Computed properties of CdHgPBr (Pmm2)

CdHgPBr was derived from CdZnPI (Pmm2; itself a randomly generated crystal) by replacing I by Br, then replacing Zn by Hg.

How was it computed?
The geometry is from PBEsol (VASP, 500 eV cutoff) under symmetry constraints. Single-point runs followed with the hybrid HSE06@PBE (GPAW). Values from the machine-learned potential PET-OMAD-S follow a separate relaxation.

Computing times, on virtual CPUs of a shared server
Method | k-points | One run
PBEsol (VASP) | 10×9×7 | not given
r2SCAN (GPAW) | 10×9×7 | 5.9 min on 6 CPUs
HSE06@PBE (GPAW) | 6×5×4 | 3.7 min on 6 CPUs
PET-OMAD-S | n/a | under 1 s on 1 CPU
One run is the wall time to compute the 4-atom cell from scratch, at fixed geometry with those k-points, plus any analysis of its bands, orbitals and charges, which differs between methods.

Spin-orbit coupling is left out of the properties listed below, though the crystal holds Hg. The formation energy's elemental references include the Br2 molecule and orthorhombic P.

Where are the atoms?
Orthorhombic, Pmm2 (No. 25), with a = 4.433 Å, b = 4.455 Å, c = 5.914 Å
P 1b (0, 1/2, 0.679)
Hg 1a (0, 0, 0.520)
Cd 1d (1/2, 1/2, 0.877)
Br 1c (1/2, 0, 0.160)

What does the calculation predict?
Property | Method and value
Band gap (eV) | PBEsol gives 0.90, HSE06@PBE gives 1.66
Formation energy (eV/atom) | PBEsol gives −0.292, PET-OMAD-S gives −0.296
Volume per atom (Å³) | PBEsol gives 29.20, PET-OMAD-S gives 29.02
Bulk modulus (GPa) | PET-OMAD-S gives 36
Shear modulus (GPa) | PET-OMAD-S gives 13
Debye temperature from elasticity (K) | PET-OMAD-S gives 156

In PBEsol the gap is indirect; the valence edge is mainly P p and Cd p. Local-orbital PBE in the program CP2K disagrees on the volume per atom, giving 31.67 Å³.

What is known of its stability?
At 0 K, PBEsol finds no imaginary vibration at the zone centre, though PET-OMAD-S finds a vibration that is very soft or unstable.